Relaxed surfaces of AcPdTl (P-62m)

Miller indices refer to the conventional cell with roughly a = 8.0 Å, c = 4.3 Å. A slab's termination, or an adsorbate's site, needn't be the most stable one. Unless it was free, the lattice is the bulk crystal's, which may come from another functional.

A (11-21) slab (9 Ac, 9 Pd and 9 Tl atoms), relaxed in r2SCAN with the first 9 atoms held:
27
Lattice="9.1164 0 0 -1.6097 8.9732 0 0 0 23.1176" pbc="T T F"
Pd 6.524 0.533 10.821
Pd -0.627 6.516 10.821
Ac 6.87 3.734 11.082
Ac 2.462 7.421 11.082
Tl 3.834 1.884 11.545
Tl 1.178 4.106 11.545
Ac 0.497 0.594 11.762
Pd 3.931 4.699 12.282
Tl 5.799 6.932 12.296
Pd 6.645 4.084 8.235
Pd 2.846 7.262 8.235
Ac 4.879 1.452 8.284
Ac 0.568 5.058 8.284
Tl 8.411 1.741 8.495
Tl 0.229 8.587 8.495
Ac 6.043 7.224 8.927
Tl 3.868 4.623 9.181
Pd 1.962 2.345 9.416
Pd 8.572 2.877 13.725
Pd 1.318 8.945 13.725
Ac 6.047 0.809 14.026
Ac -0.271 6.095 14.026
Ac 2.464 2.945 14.53
Tl 5.784 4.329 14.622
Tl 3.239 6.458 14.622
Pd 6.035 7.214 14.964
Tl 0.284 0.339 15.219

A (11-21) slab (9 Ac, 9 Pd and 9 Tl atoms), relaxed in r2SCAN with the first 14 atoms held:
27
Lattice="9.1164 0 0 -1.6097 8.9732 0 0 0 23.1176" pbc="T T F"
Tl 0.284 0.339 6.649
Pd 6.035 7.214 6.903
Tl 5.784 4.329 7.246
Tl 3.239 6.458 7.246
Ac 2.464 2.945 7.337
Ac 6.047 0.809 7.841
Ac -0.271 6.095 7.841
Pd 8.572 2.877 8.143
Pd 1.318 8.945 8.143
Pd 3.931 4.699 9.585
Tl 5.799 6.932 9.571
Ac 0.497 0.594 10.106
Tl 3.834 1.884 10.323
Tl 1.178 4.106 10.323
Ac 6.857 3.756 10.653
Ac 2.487 7.412 10.653
Pd 6.518 0.553 11.021
Pd -0.607 6.513 11.021
Pd 1.967 2.351 12.441
Tl 3.875 4.632 12.648
Ac 6.049 7.231 12.919
Tl 8.404 1.771 13.319
Tl 0.259 8.585 13.319
Ac 4.891 1.465 13.549
Pd 6.654 4.103 13.535
Ac 0.578 5.073 13.549
Pd 2.864 7.274 13.535

A (11-21) slab with C added as an adsorbate (9 Ac, 1 C, 9 Pd and 9 Tl atoms), relaxed in r2SCAN with the first 16 atoms held:
28
Lattice="9.1164 0 0 -1.6097 8.9732 0 0 0 23.1176" pbc="T T F"
Ac 4.879 1.452 7.034
Pd 6.645 4.084 6.985
Ac 0.568 5.058 7.034
Pd 2.846 7.262 6.985
Tl 8.411 1.741 7.245
Tl 0.229 8.587 7.245
Ac 6.043 7.224 7.677
Tl 3.868 4.623 7.931
Pd 1.962 2.345 8.166
Pd 6.524 0.533 9.571
Pd -0.627 6.516 9.571
Ac 6.87 3.734 9.832
Ac 2.462 7.421 9.832
Tl 3.834 1.884 10.295
Tl 1.178 4.106 10.295
Ac 0.497 0.594 10.512
Pd 3.915 4.675 10.908
Tl 5.737 6.892 10.916
C 0.341 2.713 11.977
Pd 1.305 8.779 12.496
Ac 5.932 0.726 12.785
Ac -0.377 6.076 12.795
Pd 7.759 3.074 12.914
Tl 3.086 6.377 13.316
Ac 2.339 2.833 13.363
Tl 5.484 4.483 13.443
Pd 5.949 7.3 13.583
Tl 0.252 0.322 14.114

A (11-21) slab with C added as an adsorbate (9 Ac, 1 C, 9 Pd and 9 Tl atoms), relaxed in r2SCAN with the first 16 atoms held:
28
Lattice="9.1164 0 0 -1.6097 8.9732 0 0 0 23.1176" pbc="T T F"
Ac 4.879 1.452 7.034
Pd 6.645 4.084 6.985
Ac 0.568 5.058 7.034
Pd 2.846 7.262 6.985
Tl 8.411 1.741 7.245
Tl 0.229 8.587 7.245
Ac 6.043 7.224 7.677
Tl 3.868 4.623 7.931
Pd 1.962 2.345 8.166
Pd 6.524 0.533 9.571
Pd -0.627 6.516 9.571
Ac 6.87 3.734 9.832
Ac 2.462 7.421 9.832
Tl 3.834 1.884 10.295
Tl 1.178 4.106 10.295
Ac 0.497 0.594 10.512
Pd 3.892 4.672 10.884
Tl 5.72 6.878 10.945
Pd 1.515 8.821 12.449
Pd 8.159 3.428 12.556
Ac -0.249 6.226 12.72
Ac 6.356 0.779 12.818
C -0.099 1.605 12.78
Ac 2.241 2.727 13.332
Tl 5.596 4.345 13.271
Tl 3.204 6.369 13.364
Pd 6.008 7.153 13.675
Tl 0.461 0.028 14.452

A (11-21) slab (9 Ac, 9 Pd and 9 Tl atoms), relaxed in r2SCAN with the first 16 atoms held:
27
Lattice="9.1164 0 0 -1.6097 8.9732 0 0 0 23.1176" pbc="T T F"
Ac 4.879 1.452 7.034
Pd 6.645 4.084 6.985
Ac 0.568 5.058 7.034
Pd 2.846 7.262 6.985
Tl 8.411 1.741 7.245
Tl 0.229 8.587 7.245
Ac 6.043 7.224 7.677
Tl 3.868 4.623 7.931
Pd 1.962 2.345 8.166
Pd 6.524 0.533 9.571
Pd -0.627 6.516 9.571
Ac 6.87 3.734 9.832
Ac 2.462 7.421 9.832
Tl 3.834 1.884 10.295
Tl 1.178 4.106 10.295
Ac 0.497 0.594 10.512
Pd 3.916 4.681 10.898
Tl 5.744 6.866 10.908
Pd 8.566 2.866 12.46
Pd 1.308 8.938 12.461
Ac 6.039 0.792 12.753
Ac -0.286 6.083 12.754
Ac 2.443 2.922 13.286
Tl 5.744 4.317 13.317
Tl 3.234 6.417 13.318
Pd 6.018 7.195 13.581
Tl 0.26 0.311 13.95

A (11-21) slab with CH3 added as an adsorbate (9 Ac, 1 C, 3 H, 9 Pd and 9 Tl atoms), relaxed in r2SCAN with the first 16 atoms held:
31
Lattice="9.1164 0 0 -1.6097 8.9732 0 0 0 23.1176" pbc="T T F"
Ac 4.879 1.452 7.034
Pd 6.645 4.084 6.985
Ac 0.568 5.058 7.034
Pd 2.846 7.262 6.985
Tl 8.411 1.741 7.245
Tl 0.229 8.587 7.245
Ac 6.043 7.224 7.677
Tl 3.868 4.623 7.931
Pd 1.962 2.345 8.166
Pd 6.524 0.533 9.571
Pd -0.627 6.516 9.571
Ac 6.87 3.734 9.832
Ac 2.462 7.421 9.832
Tl 3.834 1.884 10.295
Tl 1.178 4.106 10.295
Ac 0.497 0.594 10.512
Pd 3.915 4.653 10.918
Tl 5.725 6.915 10.9
Pd 1.249 8.853 12.36
Pd 8.507 2.89 12.453
Ac -0.273 6.098 12.746
Ac 5.961 0.841 12.904
Tl 5.814 4.438 13.19
Tl 3.246 6.394 13.304
Ac 2.545 2.858 13.377
Pd 5.998 7.269 13.584
Tl 0.24 0.347 13.938
C 4.436 1.84 15.075
H 3.649 1.146 15.422
H 5.345 1.49 15.594
H 4.249 2.809 15.574

A (11-21) slab with CH3 added as an adsorbate (9 Ac, 1 C, 3 H, 9 Pd and 9 Tl atoms), relaxed in r2SCAN with the first 14 atoms held:
31
Lattice="9.1164 0 0 -1.6097 8.9732 0 0 0 23.1176" pbc="T T F"
Tl 0.284 0.339 6.649
Pd 6.035 7.214 6.903
Tl 5.784 4.329 7.246
Tl 3.239 6.458 7.246
Ac 2.464 2.945 7.337
Ac 6.047 0.809 7.841
Ac -0.271 6.095 7.841
Pd 8.572 2.877 8.143
Pd 1.318 8.945 8.143
Pd 3.931 4.699 9.585
Tl 5.799 6.932 9.571
Ac 0.497 0.594 10.106
Tl 3.834 1.884 10.323
Tl 1.178 4.106 10.323
Ac 6.84 3.78 10.642
Ac 2.479 7.401 10.666
Pd 6.533 0.575 11.02
Pd -0.616 6.524 10.981
Pd 2.013 2.353 12.439
Tl 3.851 4.653 12.643
Ac 6.014 7.259 12.996
Tl 8.449 1.891 13.19
Tl 0.282 8.571 13.271
Pd 6.636 4.158 13.52
Ac 0.592 5.155 13.54
Ac 4.928 1.437 13.582
Pd 2.949 7.327 13.632
C 4.371 8.225 15.243
H 5.226 8.936 15.158
H 4.798 7.334 15.729
H 3.728 8.66 16.023

A (11-21) slab with CH3 added as an adsorbate (9 Ac, 1 C, 3 H, 9 Pd and 9 Tl atoms), relaxed in r2SCAN with the first 14 atoms held:
31
Lattice="9.1164 0 0 -1.6097 8.9732 0 0 0 23.1176" pbc="T T F"
Tl 0.284 0.339 6.649
Pd 6.035 7.214 6.903
Tl 5.784 4.329 7.246
Tl 3.239 6.458 7.246
Ac 2.464 2.945 7.337
Ac 6.047 0.809 7.841
Ac -0.271 6.095 7.841
Pd 8.572 2.877 8.143
Pd 1.318 8.945 8.143
Pd 3.931 4.699 9.585
Tl 5.799 6.932 9.571
Ac 0.497 0.594 10.106
Tl 3.834 1.884 10.323
Tl 1.178 4.106 10.323
Ac 6.837 3.753 10.635
Ac 2.524 7.387 10.649
Pd 6.539 0.541 10.991
Pd -0.589 6.535 11.002
Pd 1.959 2.414 12.43
Tl 3.846 4.63 12.732
Ac 6.164 7.156 13.073
Tl 0.387 8.676 13.135
Tl 8.436 1.784 13.279
Ac 4.979 1.441 13.536
Pd 6.556 3.967 13.53
Pd 2.895 7.274 13.535
Ac 0.467 5.205 13.623
C 7.773 6.57 15.312
H 7.232 7.481 15.628
H 7.237 5.732 15.79
H -0.397 6.682 15.87
